Relaxed surfaces of CuAl2AuTe4 (I-42m)

Miller indices refer to the conventional cell with roughly a = 6.1 Å, c = 12.3 Å. A slab's termination, or an adsorbate's site, needn't be the most stable one. Unless it was free, the lattice is the bulk crystal's, which may come from another functional.

A (103) slab (6 Al, 3 Au, 3 Cu and 12 Te atoms), relaxed in r2SCAN with the first 10 atoms held:
24
Lattice="6.0917 0 0 -3.0458 11.0281 0 0 0 24.1123" pbc="T T F"
Te 1.453 7.259 10.161
Au 3.046 9.438 10.541
Te 4.499 0.588 10.92
Al 0 2.662 11.393
Te 4.638 4.851 11.788
Cu 0 6.914 12.246
Te -1.453 8.977 12.704
Al 3.046 0.138 13.099
Te 1.453 2.212 13.572
Au 3.046 4.39 13.951
Te 4.076 6.024 7.543
Te -1.726 10.021 7.998
Au -0.218 4.287 8.094
Al -0.961 7.909 9.149
Cu 2.656 0.575 9.281
Te 1.604 2.898 9.26
Al 2.969 5.106 9.737
Te 1.42 6.53 14.311
Al 2.91 8.722 14.817
Cu 5.547 1.961 15.067
Te 1.333 10.772 15.306
Al -0.744 6.119 15.769
Te 4.47 3.822 16.309
Te -1.76 8.173 16.884

A (001) slab (12 Al, 6 Au, 6 Cu and 24 Te atoms), relaxed in r2SCAN with the first 28 atoms held:
48
Lattice="6.0917 0 0 0 12.1833 0 0 0 32.7835" pbc="T T F"
Te 1.593 1.593 11.77
Te 4.499 4.499 11.77
Te 1.593 7.684 11.77
Te 4.499 10.591 11.77
Au 0 0 13.305
Cu 3.046 3.046 13.305
Au 0 6.092 13.305
Cu 3.046 9.137 13.305
Te 4.499 1.593 14.839
Te 1.593 4.499 14.839
Te 4.499 7.684 14.839
Te 1.593 10.591 14.839
Al 3.046 0 16.392
Al 0 3.046 16.392
Al 3.046 6.092 16.392
Al 0 9.137 16.392
Te 1.453 1.453 17.945
Te 4.638 4.638 17.945
Te 1.453 7.545 17.945
Te 4.638 10.73 17.945
Cu 0 0 19.479
Au 3.046 3.046 19.479
Cu 0 6.092 19.479
Au 3.046 9.137 19.479
Te 4.638 1.453 21.013
Te 1.453 4.638 21.013
Te 4.638 7.545 21.013
Te 1.453 10.73 21.013
Cu 5.877 0.151 8.041
Au 3.19 9.011 8.163
Te 4.299 1.843 8.6
Te 1.493 4.592 8.59
Te 4.912 7.196 8.594
Te 1.415 10.744 8.767
Al 3.119 0.103 10.235
Al 0.045 3.128 10.169
Al 2.997 6.006 10.165
Al 6 9.006 10.235
Al 3.135 5.963 22.549
Al 6.015 9.244 22.548
Al 2.997 0.085 22.614
Al 0.045 2.963 22.618
Te 1.627 7.7 24.016
Te 1.55 1.55 24.194
Te 4.222 4.154 24.19
Te 4.834 10.983 24.183
Au 5.945 5.966 24.625
Cu 3.259 9.288 24.742

A (114) slab (10 Al, 5 Au, 5 Cu and 20 Te atoms), relaxed in r2SCAN with the first 12 atoms held:
40
Lattice="8.6149 0 0 4.3075 10.5991 0 0 0 26.814" pbc="T T F"
Al 2.154 0.144 12.149
Al 6.461 0.144 12.149
Te 2.252 2.799 12.156
Te 6.363 2.799 12.156
Te 8.615 6.417 13.338
Cu 4.307 3.693 13.403
Au 8.615 3.693 13.403
Te 4.307 6.257 13.453
Al 6.461 7.242 14.658
Al 10.769 7.242 14.658
Te 6.363 9.897 14.665
Te 10.867 9.897 14.665
Te 5.599 9.343 6.993
Te 4.279 2.706 8.189
Te 8.673 2.981 8.228
Au 3.106 0.211 8.402
Cu 0.444 0.535 8.52
Al 4.778 7.482 8.589
Te 10.908 6.374 9.329
Al 6.45 3.464 9.589
Al 2.258 3.694 9.583
Te 6.73 6.109 9.681
Cu 8.842 7.231 10.845
Te 8.613 9.797 10.839
Te 4.299 10.041 10.817
Au 4.481 7.338 11.02
Te 4.75 2.685 15.693
Al 7.047 4.019 15.652
Te 9.118 2.528 15.943
Cu 4.305 10.499 16.166
Au 8.485 10.299 16.325
Te 6.595 6.233 17.043
Al 2.701 3.657 17.087
Te 10.824 6.276 17.09
Cu 8.631 7.567 17.606
Au 4.197 7.938 17.607
Al 2.853 0.344 18.524
Te 4.691 10.219 18.694
Te 9.343 9.636 18.792
Te 2.898 2.779 19.452
